Relaxed structures: Fd-3m Lu2Sn2O7(110) on P4mm BaTiO3(110)

1 cell of Lu2Sn2O7(110) on 3 of BaTiO3(110), with [1-10] along [1-11]; the film is strained by −3.4% and −4.9% in the plane and +3.6% along its normal. The learned potential PET-MAD placed the film on the substrate, for up to three pairs of terminations. DFT then relaxed up to 6 Å on each side of the interface, with the rest of the substrate held and the rest of the film rigid, and the same atoms of each slab alone.

The interface (21 Ba, 20 Lu, 133 O, 20 Sn and 21 Ti atoms), relaxed in r2SCAN+rVV10:
215
Lattice="4.0379 5.6231 0 -8.0758 5.6231 0 0 0 53.76" pbc="T T F"
O -6.103 7.019 7.045
O -2.065 7.019 7.045
O 1.973 7.019 7.045
Ba -4.04 5.618 8.066
Ba -0.002 5.618 8.066
Ba -4.04 11.241 8.066
O -4.111 2.929 8.228
O -0.074 2.929 8.228
O -4.111 8.552 8.228
Ti -1.979 2.592 8.309
Ti -6.017 8.215 8.309
Ti -1.979 8.215 8.309
O -6.12 4.353 9.551
O -2.082 4.353 9.551
O 1.956 4.353 9.551
O -2.053 1.456 9.715
O -6.091 7.079 9.715
O -2.053 7.079 9.715
Ti -5.972 5.542 11.021
Ti -1.935 5.542 11.021
Ti 2.103 5.542 11.021
O -4.129 5.612 11.019
O -0.091 5.612 11.019
O 3.947 5.612 11.019
Ba 0.016 2.79 11.065
Ba -4.022 8.413 11.065
Ba 0.016 8.413 11.065
O -2.063 4.217 12.447
O 1.974 4.217 12.447
O -6.101 7.029 12.447
O -2.063 7.029 12.447
O 1.974 7.029 12.447
O -2.063 9.841 12.447
Ti -1.951 2.812 13.853
O -0.085 2.812 13.853
Ba -8.063 5.623 13.853
Ba -4.025 5.623 13.853
Ba 0.013 5.623 13.853
Ti -5.989 8.435 13.853
O -4.123 8.435 13.853
Ti -1.951 8.435 13.853
O -0.085 8.435 13.853
O -2.063 4.217 15.259
O 1.974 4.217 15.259
O -6.101 7.029 15.259
O -2.063 7.029 15.259
O 1.974 7.029 15.259
O -2.063 9.841 15.259
Ba -4.025 2.812 16.665
Ba 0.013 2.812 16.665
Ti -5.989 5.623 16.665
O -4.123 5.623 16.665
Ti -1.951 5.623 16.665
O -0.085 5.623 16.665
Ti 2.087 5.623 16.665
O 3.953 5.623 16.665
Ba -4.025 8.435 16.665
O -2.063 4.217 18.07
O 1.974 4.217 18.07
O -6.101 7.029 18.07
O -2.063 7.029 18.07
O 1.974 7.029 18.07
O -2.063 9.841 18.07
Ti -1.951 2.812 19.476
O -0.085 2.812 19.476
Ba -8.063 5.623 19.476
Ba -4.025 5.623 19.476
Ba 0.013 5.623 19.476
Ti -5.989 8.435 19.476
O -4.123 8.435 19.476
Ti -1.951 8.435 19.476
O -0.085 8.435 19.476
O 1.971 4.222 20.884
O -2.051 4.256 20.908
O -6.114 7.039 20.865
O -2.069 7.099 20.87
O 1.977 7.057 20.86
O -2.063 9.865 20.915
Ba -0.038 2.836 22.223
Ba -3.983 2.82 22.253
Ti 2.061 5.526 22.297
Ti -6.007 5.587 22.261
O 3.937 5.588 22.289
O -4.174 5.661 22.325
O -0.042 5.674 22.259
Ba -4.008 8.419 22.286
Ti -1.86 5.618 22.398
O -1.913 1.46 23.65
O -6.172 7.121 23.584
O 1.938 4.234 23.676
O -2.06 4.333 23.727
O -2.048 7.162 23.697
O -6.113 4.286 23.811
Ti 1.744 2.626 24.994
Ti -1.952 2.57 25.055
O -3.91 2.907 25.131
Ba 3.858 5.44 25.125
Ba -3.959 5.707 25.08
Ti -1.673 8.447 25.118
O -0.084 3.129 25.305
O -4.613 8.601 25.638
O -6.392 6.757 26.112
O 2.016 7.027 26.374
O -2.139 7.203 26.383
O -2.007 9.651 26.73
Ba -0.092 5.725 26.782
Lu -3.695 8.299 27.581
Sn -5.99 5.781 27.797
O -3.96 6.052 27.752
O -3.922 10.654 28.114
O -5.805 7.781 28.428
O 1.317 4.814 28.969
O -0.742 2.085 29.317
Sn 2.967 5.785 29.512
O -0.97 6.351 29.505
Sn 0.979 2.967 29.627
O -5.537 5.118 29.662
Lu -3.151 5.765 29.741
O -3.167 8.018 29.739
O -3.163 3.665 29.849
Lu -1.065 8.53 29.982
O -4.083 10.684 31.126
O 1.89 6.37 31.193
O -6.129 7.831 31.244
O 0.01 3.712 31.261
Sn -0.031 5.72 31.267
Lu -2.106 2.981 31.51
Sn -6.208 5.787 31.459
Lu -4.008 8.485 31.668
O -1.914 5.279 31.798
O -4.258 6.204 31.775
O -0.24 7.637 31.803
O -1.943 9.467 31.875
O 0.66 5.261 33.307
O -6.9 6.256 33.314
O -1.103 2.259 33.419
Lu 0.917 2.976 33.385
O -3.3 3.756 33.366
Sn -3.079 5.713 33.371
Lu 2.892 5.756 33.383
O -2.864 7.68 33.401
Sn -1.056 8.533 33.413
O -5.086 9.236 33.43
O -1.98 5.234 34.999
O -4.204 6.229 34.998
O -0.195 7.693 34.998
O -1.95 9.394 35.004
Lu -2.083 2.92 35.238
Sn -6.121 5.733 35.237
Sn -0.064 5.732 35.239
Lu -4.101 8.544 35.237
O 0.068 3.77 35.473
O 1.851 6.228 35.48
O -6.25 7.693 35.476
O -3.999 10.857 35.477
O -0.829 2.054 37.113
Sn 0.945 2.923 37.113
O -3.06 3.586 37.113
O 2.719 3.791 37.116
O -5.424 5.274 37.114
Lu -3.094 5.734 37.111
Sn 2.967 5.734 37.114
O -0.761 6.194 37.113
O -3.125 7.878 37.114
Lu -1.073 8.546 37.113
O 1.853 6.229 38.749
O -6.252 7.693 38.749
O -3.999 10.857 38.75
O 0.069 3.77 38.755
Lu -2.083 2.921 38.988
Sn -6.121 5.732 38.99
Sn -0.064 5.733 38.988
Lu -4.102 8.543 38.989
O -1.98 5.234 39.228
O -4.205 6.228 39.232
O -0.193 7.693 39.227
O -1.951 9.393 39.224
O -2.835 7.67 40.802
Sn -1.045 8.536 40.848
O -5.108 9.232 40.824
O -1.121 2.263 40.873
Lu 0.893 2.983 40.876
O -3.303 3.759 40.851
O 0.623 5.263 40.938
Sn -3.073 5.706 40.85
Lu 2.891 5.76 40.868
O -6.886 6.27 40.916
O -1.941 5.233 42.445
O -4.259 6.239 42.382
O -0.215 7.643 42.448
O -1.961 9.45 42.386
Lu -4.006 8.484 42.539
Lu -2.136 2.95 42.818
Sn -6.169 5.778 42.76
Sn -0.075 5.729 42.959
O 0.048 3.732 43.12
O 1.858 6.276 43.139
O -4.03 10.735 43.143
O -6.128 7.776 43.175
O -3.167 3.648 44.495
O -5.392 5.222 44.521
O -3.321 8.004 44.498
Lu -3.08 5.736 44.573
Lu -1.083 8.514 44.569
O -0.953 6.322 44.713
Sn 0.923 2.853 44.771
Sn 3.029 5.783 44.759
O -0.878 2.102 44.967
O 1.975 4.322 45.5
O -6.177 7.536 46.291
O -3.817 10.804 46.261
Sn -5.834 5.523 46.43
Lu -4.031 8.487 46.367
O -3.939 6.234 46.638
O -1.853 9.133 46.648

The strained slab of Fd-3m Lu2Sn2O7(110) alone (20 Lu, 70 O and 20 Sn atoms), relaxed in r2SCAN+rVV10:
110
Lattice="4.0379 5.6231 0 -8.0758 5.6231 0 0 0 33.6" pbc="T T F"
O -1.801 9.112 7.338
O -3.907 6.181 7.352
Lu -3.84 8.353 7.537
Sn -5.841 5.521 7.552
O -6.079 7.586 7.713
O -3.849 10.677 7.74
O 1.535 4.616 8.561
O -0.826 2.044 8.954
Sn 0.929 2.876 9.186
Sn 2.989 5.741 9.199
O -0.988 6.332 9.276
O -5.378 5.197 9.431
O -3.16 3.63 9.53
Lu -3.072 5.704 9.451
O -3.282 7.966 9.454
Lu -1.063 8.501 9.459
O -6.076 7.776 10.736
O -4.026 10.663 10.77
O 0.024 3.661 10.895
O 1.904 6.296 10.889
Sn -0.039 5.685 10.976
Lu -2.131 2.931 11.193
Sn -6.177 5.771 11.176
Lu -4.006 8.47 11.4
O -1.923 5.216 11.502
O -4.252 6.218 11.539
O -0.212 7.608 11.498
O -1.948 9.433 11.539
O 0.648 5.226 13.006
O -6.912 6.274 12.997
O -1.117 2.239 13.112
Lu 0.886 2.972 13.091
O -3.299 3.737 13.082
Sn -3.071 5.693 13.079
Lu 2.875 5.743 13.078
O -2.855 7.666 13.123
Sn -1.048 8.513 13.081
O -5.11 9.215 13.113
O -1.982 5.218 14.695
O -4.206 6.213 14.695
O -0.198 7.677 14.695
O -1.953 9.378 14.7
Lu -2.086 2.904 14.934
Sn -6.124 5.717 14.933
Sn -0.067 5.716 14.935
Lu -4.104 8.529 14.934
O 0.065 3.754 15.169
O 1.849 6.212 15.177
O -6.253 7.678 15.173
O -4.002 10.841 15.173
O -0.832 2.038 16.81
Sn 0.942 2.907 16.81
O -3.063 3.571 16.809
O -5.426 5.258 16.81
Lu -3.097 5.718 16.808
Sn 2.964 5.718 16.81
O -0.764 6.178 16.809
O -3.128 7.863 16.811
Lu -1.076 8.53 16.81
O -5.36 9.399 16.812
O 1.85 6.213 18.446
O -6.255 7.677 18.446
O -4.001 10.841 18.447
O 0.066 3.755 18.452
Lu -2.085 2.906 18.685
Sn -6.123 5.716 18.686
Sn -0.067 5.717 18.684
Lu -4.105 8.527 18.685
O -1.983 5.218 18.924
O -4.208 6.212 18.928
O -0.196 7.678 18.924
O -1.954 9.377 18.92
O -3.306 3.743 20.547
Sn -3.076 5.69 20.547
O -2.838 7.654 20.499
Sn -1.048 8.52 20.545
O -5.11 9.216 20.521
O -1.124 2.248 20.57
Lu 0.891 2.967 20.572
O 0.62 5.247 20.635
Lu 2.888 5.745 20.565
O -6.889 6.255 20.613
O -1.944 5.217 22.142
O -4.262 6.223 22.078
O -0.218 7.628 22.145
O -1.964 9.434 22.082
Lu -4.009 8.468 22.236
Lu -2.138 2.934 22.515
Sn -6.172 5.762 22.457
Sn -0.078 5.713 22.655
O 0.045 3.716 22.817
O 1.855 6.26 22.836
O -4.033 10.72 22.839
O -6.131 7.76 22.871
O -3.169 3.632 24.191
O -5.394 5.207 24.218
O -3.323 7.988 24.195
Lu -3.082 5.72 24.27
Lu -1.085 8.498 24.265
O -0.956 6.306 24.41
Sn 0.921 2.837 24.468
Sn 3.026 5.767 24.456
O -0.88 2.086 24.663
O 1.972 4.307 25.197
O -6.18 7.52 25.988
O -3.819 10.788 25.957
Sn -5.837 5.507 26.127
Lu -4.034 8.471 26.063
O -3.942 6.218 26.335
O -1.856 9.117 26.344
